Relaxed crystal structures

Ti2RuO (P-6m2), relaxed in r2SCAN:
{"group": "P-6m2", "cell": {"a": 2.878, "c": 6.882}, "sites": [["Ti", "2g", 0, 0, 0.2987], ["Ru", "1c", "1/3", "2/3", 0], ["O", "1f", "2/3", "1/3", 0.5]]}

Ti2RuO (P4/mmm), relaxed in r2SCAN:
{"group": "P4/mmm", "cell": {"a": 4.156, "c": 3.107}, "sites": [["Ti", "2f", 0, 0.5, 0], ["O", "1a", 0, 0, 0], ["Ru", "1d", 0.5, 0.5, 0.5]]}

Ti2RuO (Cmcm), relaxed in r2SCAN:
{"group": "Cmcm", "cell": {"a": 2.91, "b": 15.929, "c": 4.27}, "sites": [["Ru", "4c", 0, 0.05, 0.25], ["Ti", "4c", 0, 0.3986, 0.25], ["Ti", "4c", 0, 0.1949, 0.25], ["O", "4c", 0, 0.7972, 0.25]]}

Ti2RuO (P4/nmm), relaxed in r2SCAN:
{"group": "P4/nmm", "origin": 1, "cell": {"a": 4.265, "c": 17.152}, "sites": [["Ti", "2a", 0, 0, 0], ["O", "2c", 0, 0.5, -0.0005], ["O", "4f", 0, 0, 0.1174], ["Ti", "2c", 0, 0.5, 0.1211], ["Ti", "4f", 0, 0, 0.23], ["Ru", "2c", 0, 0.5, 0.318], ["Ru", "2c", 0, 0.5, 0.6805], ["Ti", "4f", 0, 0, 0.4095], ["Ru", "2c", 0, 0.5, 0.4996]]}

Ti2RuO (P21/m), relaxed in r2SCAN:
{"group": "P2_1/m", "cell": {"a": 6.043, "b": 4.212, "c": 40.138, "beta": 91.84}, "sites": [["Ti", "2e", 0.1376, 0.25, 0.0188], ["Ti", "2e", 0.6285, 0.25, 0.0231], ["O", "2e", 0.1413, 0.75, 0.0157], ["O", "2e", 0.6164, 0.75, 0.0162], ["Ti", "2e", 0.3929, 0.75, 0.0545], ["O", "2e", 0.8925, 0.25, 0.0541], ["Ti", "2e", 0.1565, 0.25, 0.0853], ["Ti", "2e", 0.6496, 0.25, 0.0902], ["O", "2e", 0.1636, 0.75, 0.0917], ["O", "2e", 0.6488, 0.75, 0.092], ["Ti", "2e", 0.4165, 0.75, 0.1305], ["Ti", "2e", 0.92, 0.75, 0.1273], ["O", "2e", 0.4009, 0.25, 0.1243], ["O", "2e", 0.9267, 0.25, 0.1243], ["Ti", "2e", 0.1781, 0.25, 0.163], ["O", "2e", 0.6787, 0.75, 0.1626], ["Ti", "2e", 0.448, 0.75, 0.1989], ["Ti", "2e", 0.9242, 0.75, 0.1984], ["O", "2e", 0.4164, 0.25, 0.1977], ["O", "2e", 0.9534, 0.25, 0.1972], ["Ti", "2e", 0.4424, 0.25, 0.2479], ["Ti", "2e", 0.9498, 0.25, 0.2476], ["Ru", "2e", 0.1973, 0.75, 0.2547], ["Ru", "2e", 0.6979, 0.75, 0.2532], ["Ti", "2e", 0.4593, 0.75, 0.3069], ["Ti", "2e", 0.9581, 0.75, 0.3068], ["Ru", "2e", 0.209, 0.25, 0.308], ["Ru", "2e", 0.7088, 0.25, 0.3075], ["Ti", "2e", 0.4704, 0.25, 0.3618], ["Ti", "2e", 0.9704, 0.25, 0.3618], ["Ru", "2e", 0.2206, 0.75, 0.3628], ["Ru", "2e", 0.7207, 0.75, 0.3627], ["Ti", "2e", 0.4823, 0.75, 0.4173], ["Ti", "2e", 0.9822, 0.75, 0.4173], ["Ru", "2e", 0.2323, 0.25, 0.4175], ["Ru", "2e", 0.7323, 0.25, 0.4175], ["Ti", "2e", 0.4941, 0.25, 0.4724], ["Ti", "2e", 0.9941, 0.25, 0.4724], ["Ru", "2e", 0.2441, 0.75, 0.4725], ["Ru", "2e", 0.7441, 0.75, 0.4725]]}

Ti2RuO (Pmm2), relaxed in r2SCAN:
{"group": "Pmm2", "cell": {"a": 8.638, "b": 2.981, "c": 35.084}, "sites": [["Ti", "1a", 0, 0, 0.049], ["Ti", "2f", 0.3372, 0.5, 0.0559], ["O", "2e", 0.2131, 0, 0.0313], ["O", "1c", 0.5, 0, 0.0466], ["Ti", "1c", 0.5, 0, 0.1246], ["Ti", "2f", 0.1636, 0.5, 0.1248], ["O", "2e", 0.2997, 0, 0.0993], ["O", "1a", 0, 0, 0.107], ["Ti", "1a", 0, 0, 0.1953], ["Ti", "2f", 0.3326, 0.5, 0.195], ["O", "2e", 0.195, 0, 0.1677], ["O", "1c", 0.5, 0, 0.1803], ["Ti", "1c", 0.5, 0, 0.2649], ["Ti", "2f", 0.1669, 0.5, 0.2653], ["O", "2e", 0.3024, 0, 0.2376], ["O", "1a", 0, 0, 0.2508], ["Ti", "1a", 0, 0, 0.3349], ["Ti", "2f", 0.3348, 0.5, 0.3353], ["O", "2e", 0.1982, 0, 0.3078], ["O", "1c", 0.5, 0, 0.3205], ["Ti", "1c", 0.5, 0, 0.4071], ["Ti", "2f", 0.1634, 0.5, 0.4042], ["O", "2e", 0.3041, 0, 0.3784], ["O", "1a", 0, 0, 0.3905], ["Ti", "2e", 0.2448, 0, 0.4743], ["Ru", "1b", 0, 0.5, 0.4753], ["Ru", "1d", 0.5, 0.5, 0.469], ["Ru", "2f", 0.253, 0.5, 0.5359], ["Ti", "1a", 0, 0, 0.5359], ["Ti", "1c", 0.5, 0, 0.535], ["Ti", "2e", 0.251, 0, 0.5983], ["Ru", "1b", 0, 0.5, 0.5983], ["Ru", "1d", 0.5, 0.5, 0.5982], ["Ru", "2f", 0.25, 0.5, 0.6607], ["Ti", "1a", 0, 0, 0.6607], ["Ti", "1c", 0.5, 0, 0.6608], ["Ti", "2e", 0.25, 0, 0.7233], ["Ru", "1b", 0, 0.5, 0.7231], ["Ru", "1d", 0.5, 0.5, 0.7231], ["Ru", "2f", 0.2501, 0.5, 0.7854], ["Ti", "1a", 0, 0, 0.7859], ["Ti", "1c", 0.5, 0, 0.786], ["Ti", "2e", 0.2512, 0, 0.8489], ["Ru", "1b", 0, 0.5, 0.8472], ["Ru", "1d", 0.5, 0.5, 0.8475], ["Ru", "2f", 0.2495, 0.5, 0.9095], ["Ti", "1a", 0, 0, 0.9107], ["Ti", "1c", 0.5, 0, 0.9128], ["Ti", "2e", 0.2457, 0, 0.9767], ["Ru", "1b", 0, 0.5, 0.9682], ["Ru", "1d", 0.5, 0.5, 0.9699]]}

Ti2RuO (Cmcm), relaxed in r2SCAN:
{"group": "Cmcm", "cell": {"a": 3.045, "b": 15.892, "c": 4.237}, "sites": [["Ru", "4c", 0, 0.0658, 0.25], ["Ti", "4c", 0, 0.4226, 0.25], ["Ti", "4c", 0, 0.6984, 0.25], ["O", "4c", 0, 0.2882, 0.25]]}

Ti2RuO (C2/m), relaxed in r2SCAN:
{"group": "C2/m", "cell": {"a": 55.478, "b": 4.234, "c": 6.047, "beta": 93}, "sites": [["Ti", "4i", 0.7642, 0, 0.1415], ["Ti", "4i", 0.7664, 0, 0.6293], ["O", "4i", 0.2614, 0, 0.1415], ["O", "4i", 0.2618, 0, 0.6205], ["Ti", "4i", 0.289, 0, 0.3982], ["O", "4i", 0.7892, 0, 0.8992], ["Ti", "4i", 0.813, 0, 0.166], ["Ti", "4i", 0.8136, 0, 0.6547], ["O", "4i", 0.3165, 0, 0.1749], ["O", "4i", 0.3168, 0, 0.6485], ["Ti", "4i", 0.3451, 0, 0.425], ["Ti", "4i", 0.3419, 0, 0.9251], ["O", "4i", 0.8396, 0, 0.4213], ["O", "4i", 0.8391, 0, 0.9243], ["Ti", "4i", 0.879, 0, 0.4418], ["Ti", "4i", 0.8775, 0, 0.9412], ["Ru", "4i", 0.3816, 0, 0.1921], ["Ru", "4i", 0.3816, 0, 0.6939], ["Ti", "4i", 0.4206, 0, 0.4619], ["Ti", "4i", 0.4202, 0, 0.9616], ["Ru", "4i", 0.9205, 0, 0.2113], ["Ru", "4i", 0.9205, 0, 0.7123], ["Ti", "4i", 0.9599, 0, 0.4808], ["Ti", "4i", 0.9599, 0, 0.9807], ["Ru", "4i", 0.4604, 0, 0.2308], ["Ru", "4i", 0.4604, 0, 0.7312], ["Ti", "2b", 0, 0.5, 0], ["Ti", "2d", 0, 0.5, 0.5], ["Ru", "4i", 0, 0, 0.25]]}

Ti2RuO (P21/m), relaxed in r2SCAN:
{"group": "P2_1/m", "cell": {"a": 6.05, "b": 4.235, "c": 39.728, "beta": 92.05}, "sites": [["Ti", "2e", 0.1352, 0.25, 0.0192], ["Ti", "2e", 0.6262, 0.25, 0.0232], ["O", "2e", 0.1436, 0.75, 0.0157], ["O", "2e", 0.6161, 0.75, 0.0161], ["Ti", "2e", 0.3957, 0.75, 0.0558], ["O", "2e", 0.894, 0.25, 0.0542], ["Ti", "2e", 0.156, 0.25, 0.088], ["Ti", "2e", 0.6555, 0.25, 0.0894], ["O", "2e", 0.1534, 0.75, 0.0883], ["O", "2e", 0.654, 0.75, 0.0891], ["Ti", "2e", 0.9132, 0.75, 0.1214], ["O", "2e", 0.4122, 0.25, 0.1232], ["Ti", "2e", 0.1639, 0.25, 0.1559], ["Ti", "2e", 0.6751, 0.25, 0.1566], ["O", "2e", 0.1553, 0.75, 0.1612], ["O", "2e", 0.6872, 0.75, 0.1614], ["Ti", "2e", 0.4293, 0.75, 0.1954], ["Ti", "2e", 0.9308, 0.75, 0.2007], ["O", "2e", 0.4271, 0.25, 0.1922], ["O", "2e", 0.9292, 0.25, 0.1931], ["Ti", "2e", 0.4401, 0.25, 0.2455], ["Ti", "2e", 0.9409, 0.25, 0.2479], ["Ru", "2e", 0.1929, 0.75, 0.2516], ["Ru", "2e", 0.6906, 0.75, 0.2515], ["Ti", "2e", 0.4543, 0.75, 0.3054], ["Ti", "2e", 0.9544, 0.75, 0.3061], ["Ru", "2e", 0.2049, 0.25, 0.3058], ["Ru", "2e", 0.7038, 0.25, 0.3058], ["Ti", "2e", 0.4673, 0.25, 0.3608], ["Ti", "2e", 0.9673, 0.25, 0.3608], ["Ru", "2e", 0.2176, 0.75, 0.3615], ["Ru", "2e", 0.7172, 0.75, 0.3615], ["Ti", "2e", 0.4804, 0.75, 0.4166], ["Ti", "2e", 0.9804, 0.75, 0.4167], ["Ru", "2e", 0.2305, 0.25, 0.4168], ["Ru", "2e", 0.7304, 0.25, 0.4168], ["Ti", "2e", 0.4935, 0.25, 0.4723], ["Ti", "2e", 0.9935, 0.25, 0.4722], ["Ru", "2e", 0.2435, 0.75, 0.4723], ["Ru", "2e", 0.7434, 0.75, 0.4723]]}

Ti2RuO (P63/mmc), relaxed in r2SCAN:
{"group": "P6_3/mmc", "cell": {"a": 2.925, "c": 13.304}, "sites": [["Ti", "4f", "1/3", "2/3", 0.0971], ["O", "2a", 0, 0, 0], ["Ru", "2d", "1/3", "2/3", 0.75]]}

Ti2RuO (C2/m), relaxed in r2SCAN:
{"group": "C2/m", "cell": {"a": 62.751, "b": 4.236, "c": 6.056, "beta": 90.16}, "sites": [["Ti", "4i", -0.0004, 0, 0.2263], ["O", "4i", 0.499, 0, 0.2582], ["Ti", "4i", 0.5247, 0, 1.0065], ["Ti", "4i", 0.5261, 0, 0.4872], ["O", "4i", 0.0249, 0, -0.0062], ["O", "4i", 0.0218, 0, 0.4903], ["Ti", "4i", 0.046, 0, 0.2491], ["O", "4i", 0.5463, 0, 0.7472], ["Ti", "4i", 0.5679, 0, -0.0002], ["Ti", "4i", 0.5677, 0, 0.4932], ["O", "4i", 0.0708, 0, 0.0136], ["O", "4i", 0.0708, 0, 0.485], ["Ti", "4i", 0.0958, 0, 0.2512], ["Ti", "4i", 0.0929, 0, 0.7515], ["O", "4i", 0.5908, 0, 0.2478], ["O", "4i", 0.5906, 0, 0.7482], ["Ti", "4i", 0.6257, 0, 0.2468], ["Ti", "4i", 0.6244, 0, 0.7465], ["Ru", "4i", 0.1279, 0, -0.0038], ["Ru", "4i", 0.128, 0, 0.4979], ["Ti", "4i", 0.1625, 0, 0.2474], ["Ti", "4i", 0.1622, 0, 0.7474], ["Ru", "4i", 0.6622, 0, -0.0029], ["Ru", "4i", 0.6623, 0, 0.4982], ["Ti", "4i", 0.6972, 0, 0.2485], ["Ti", "4i", 0.6971, 0, 0.7485], ["Ru", "4i", 0.1975, 0, -0.0017], ["Ru", "4i", 0.1975, 0, 0.4987], ["Ti", "4i", 0.2324, 0, 0.2495], ["Ti", "4i", 0.2324, 0, 0.7495], ["Ru", "4i", 0.7325, 0, -0.0005], ["Ru", "4i", 0.7325, 0, 0.4995]]}

Ti2RuO (Cmcm), relaxed in r2SCAN:
{"group": "Cmcm", "cell": {"a": 2.954, "b": 66.055, "c": 6.126}, "sites": [["Ti", "4a", 0, 0, 0], ["Ti", "4c", 0, 0.1796, 0.25], ["Ti", "4c", 0, 0.2496, 0.25], ["Ti", "4c", 0, 0.3216, 0.25], ["Ti", "8f", 0, 0.0471, 0.5], ["Ti", "8f", 0, 0.0943, 0.0006], ["Ti", "8f", 0, 0.1422, 0.5037], ["Ti", "8f", 0, 0.2854, 0.5361], ["Ru", "4c", 0, 0.3826, 0.25], ["Ru", "4c", 0, 0.4296, 0.25], ["Ru", "4c", 0, 0.4765, 0.25], ["Ru", "4c", 0, 0.5234, 0.25], ["Ru", "4c", 0, 0.5702, 0.25], ["Ru", "4c", 0, 0.6169, 0.25], ["O", "8f", 0, 0.1943, 0.543], ["O", "8f", 0, 0.2349, 0.5436], ["O", "8f", 0, 0.3362, 0.5402]]}

Ti2RuO (Cmcm), relaxed in r2SCAN:
{"group": "Cmcm", "cell": {"a": 2.961, "b": 109.425, "c": 6.14}, "sites": [["Ti", "4a", 0, 0, 0], ["Ti", "8f", 0, 0.0283, 0.5], ["Ti", "8f", 0, 0.0566, 0.5], ["Ti", "8f", 0, 0.085, 0.5], ["Ti", "8f", 0, 0.1134, 0.0006], ["Ti", "8f", 0, 0.1423, 0.5033], ["Ti", "4c", 0, 0.1648, 0.25], ["Ti", "4c", 0, 0.3359, 0.25], ["Ti", "8f", 0, 0.3141, 0.5361], ["Ti", "4c", 0, 0.207, 0.25], ["Ti", "4c", 0, 0.2926, 0.25], ["Ti", "8f", 0, 0.2286, 0.537], ["Ti", "4c", 0, 0.2502, 0.25], ["O", "8f", 0, 0.3447, 0.5401], ["O", "8f", 0, 0.1737, 0.5428], ["O", "8f", 0, 0.1982, 0.5434], ["O", "8f", 0, 0.2836, 0.5425], ["O", "8f", 0, 0.2591, 0.5426], ["Ru", "4c", 0, 0.3727, 0.25], ["Ru", "4c", 0, 0.4011, 0.25], ["Ru", "4c", 0, 0.4293, 0.25], ["Ru", "4c", 0, 0.4576, 0.25], ["Ru", "4c", 0, 0.4859, 0.25], ["Ru", "4c", 0, 0.5141, 0.25], ["Ru", "4c", 0, 0.5424, 0.25], ["Ru", "4c", 0, 0.5706, 0.25], ["Ru", "4c", 0, 0.5988, 0.25], ["Ru", "4c", 0, 0.627, 0.25]]}
